Relaxed structures: Fm-3m Ag(110) on Pm-3m CsBr(110)

9 cells of Ag(110) on 4 of CsBr(110), with [1-10] along [001]; the film is strained by −1.4% and −1.4% in the plane and +1.5% along its normal. The learned potential PET-MAD placed the film on the substrate, for up to three pairs of terminations. DFT then relaxed up to 6 Å on each side of the interface, with the rest of the substrate held and the rest of the film rigid, and the same atoms of each slab alone.

The interface (Ag72Br24Cs24), relaxed in r2SCAN+rVV10:
120
Lattice="8.5418 0 0 0 12.0799 0 0 0 43.2" pbc="T T F"
Br 2.135 6.035 7.537
Br 6.405 6.035 7.537
Br 2.135 12.075 7.537
Br 6.405 12.075 7.537
Cs 0 3.019 7.55
Cs 4.271 3.019 7.55
Cs 0 9.059 7.55
Cs 4.271 9.059 7.55
Cs 0.011 0.009 10.56
Cs 4.282 0.009 10.56
Br 2.127 3.018 10.554
Br 6.398 3.018 10.554
Cs 0.011 6.049 10.56
Cs 4.282 6.049 10.56
Br 2.127 9.058 10.554
Br 6.398 9.058 10.554
Br 2.135 0 13.59
Br 6.406 0 13.59
Cs 0 3.02 13.59
Cs 4.271 3.02 13.59
Br 2.135 6.04 13.59
Br 6.406 6.04 13.59
Cs 0 9.06 13.59
Cs 4.271 9.06 13.59
Cs 0 0 16.61
Cs 4.271 0 16.61
Br 2.135 3.02 16.61
Br 6.406 3.02 16.61
Cs 0 6.04 16.61
Cs 4.271 6.04 16.61
Br 2.135 9.06 16.61
Br 6.406 9.06 16.61
Br 2.133 0.002 19.593
Br 6.4 0.001 19.586
Br 2.136 6.043 19.602
Br 6.396 6.043 19.599
Cs 8.54 9.038 19.646
Cs 4.265 3.048 19.664
Cs 8.54 3.045 19.651
Cs 4.264 9.036 19.658
Cs 8.526 0.002 22.524
Cs 4.272 12.076 22.522
Cs 8.532 6.048 22.61
Br 2.109 3.074 22.7
Br 6.416 3.074 22.678
Cs 4.258 6.048 22.651
Br 2.109 9.02 22.694
Br 6.413 9.018 22.671
Ag 1.345 3.939 25.45
Ag 7.004 3.943 25.44
Ag 1.344 8.204 25.448
Ag 7.004 8.198 25.438
Ag 4.172 3.94 25.571
Ag 4.171 8.202 25.567
Ag 1.341 0.038 25.695
Ag 7.006 0.04 25.684
Ag 4.17 0.04 25.758
Ag 2.744 6.073 26.741
Ag 5.603 6.072 26.738
Ag 8.444 6.072 26.684
Ag 2.742 2.052 27.021
Ag 5.605 2.053 27.014
Ag 8.443 2.064 26.972
Ag 2.742 10.099 27.012
Ag 5.604 10.098 27.004
Ag 8.442 10.086 26.964
Ag 7.024 8.016 28.349
Ag 1.32 4.134 28.357
Ag 4.173 4.125 28.408
Ag 7.024 4.135 28.354
Ag 1.32 8.017 28.353
Ag 4.173 8.025 28.403
Ag 1.317 0.033 28.507
Ag 4.173 0.033 28.538
Ag 7.026 0.033 28.503
Ag 2.742 2.09 29.889
Ag 5.601 2.09 29.887
Ag 8.442 2.094 29.87
Ag 2.743 6.076 29.863
Ag 5.601 6.076 29.863
Ag 8.442 6.076 29.858
Ag 2.742 10.057 29.886
Ag 5.601 10.057 29.884
Ag 8.442 10.054 29.868
Ag 1.324 0.035 31.332
Ag 4.172 0.035 31.332
Ag 7.019 0.035 31.332
Ag 1.324 4.061 31.332
Ag 4.172 4.061 31.332
Ag 7.019 4.061 31.332
Ag 1.324 8.088 31.332
Ag 4.172 8.088 31.332
Ag 7.019 8.088 31.332
Ag 2.751 2.047 32.782
Ag 5.599 2.047 32.782
Ag 8.446 2.047 32.782
Ag 2.751 6.074 32.782
Ag 5.599 6.074 32.782
Ag 8.446 6.074 32.782
Ag 2.751 10.101 32.782
Ag 5.599 10.101 32.782
Ag 8.446 10.101 32.782
Ag 1.325 0.035 34.289
Ag 4.173 0.035 34.289
Ag 7.02 0.035 34.289
Ag 1.325 4.061 34.289
Ag 4.173 4.061 34.289
Ag 7.02 4.061 34.289
Ag 1.325 8.088 34.289
Ag 4.173 8.088 34.289
Ag 7.02 8.088 34.289
Ag 2.747 2.047 35.649
Ag 5.594 2.047 35.649
Ag 8.441 2.047 35.649
Ag 2.747 6.074 35.649
Ag 5.594 6.074 35.649
Ag 8.441 6.074 35.649
Ag 2.747 10.101 35.649
Ag 5.594 10.101 35.649
Ag 8.441 10.101 35.649

The strained slab of Fm-3m Ag(110) alone (Ag72), relaxed in r2SCAN+rVV10:
72
Lattice="8.5418 0 0 0 12.0799 0 0 0 24" pbc="T T F"
Ag 1.325 0.042 6.947
Ag 4.172 0.038 6.947
Ag 7.019 0.036 6.947
Ag 1.325 4.058 6.947
Ag 4.171 4.06 6.947
Ag 7.02 4.06 6.947
Ag 1.324 8.087 6.945
Ag 4.172 8.088 6.945
Ag 7.02 8.089 6.946
Ag 2.751 2.048 8.314
Ag 5.597 2.048 8.31
Ag 8.443 2.048 8.313
Ag 2.75 6.073 8.307
Ag 5.597 6.074 8.308
Ag 8.444 6.073 8.308
Ag 2.749 10.102 8.303
Ag 5.597 10.102 8.31
Ag 8.446 10.102 8.307
Ag 1.326 0.032 9.822
Ag 4.173 0.032 9.822
Ag 7.02 0.033 9.823
Ag 1.326 4.062 9.823
Ag 4.174 4.061 9.823
Ag 7.02 4.061 9.823
Ag 1.327 8.088 9.82
Ag 4.173 8.088 9.82
Ag 7.021 8.087 9.822
Ag 2.747 2.046 11.269
Ag 5.595 2.046 11.269
Ag 8.442 2.047 11.268
Ag 2.748 6.074 11.268
Ag 5.596 6.074 11.268
Ag 8.442 6.074 11.268
Ag 2.748 10.099 11.267
Ag 5.595 10.1 11.27
Ag 8.443 10.099 11.268
Ag 1.322 0.033 12.738
Ag 4.169 0.033 12.738
Ag 7.016 0.033 12.738
Ag 1.322 4.059 12.738
Ag 4.169 4.059 12.738
Ag 7.016 4.059 12.738
Ag 1.322 8.086 12.738
Ag 4.169 8.086 12.738
Ag 7.016 8.086 12.738
Ag 2.749 2.045 14.188
Ag 5.596 2.045 14.188
Ag 8.444 2.045 14.188
Ag 2.749 6.072 14.188
Ag 5.596 6.072 14.188
Ag 8.444 6.072 14.188
Ag 2.749 10.098 14.188
Ag 5.596 10.098 14.188
Ag 8.444 10.098 14.188
Ag 1.323 0.032 15.695
Ag 4.17 0.032 15.695
Ag 7.018 0.032 15.695
Ag 1.323 4.059 15.695
Ag 4.17 4.059 15.695
Ag 7.018 4.059 15.695
Ag 1.323 8.086 15.695
Ag 4.17 8.086 15.695
Ag 7.018 8.086 15.695
Ag 2.745 2.045 17.055
Ag 5.592 2.045 17.055
Ag 8.439 2.045 17.055
Ag 2.745 6.072 17.055
Ag 5.592 6.072 17.055
Ag 8.439 6.072 17.055
Ag 2.745 10.098 17.055
Ag 5.592 10.098 17.055
Ag 8.439 10.098 17.055
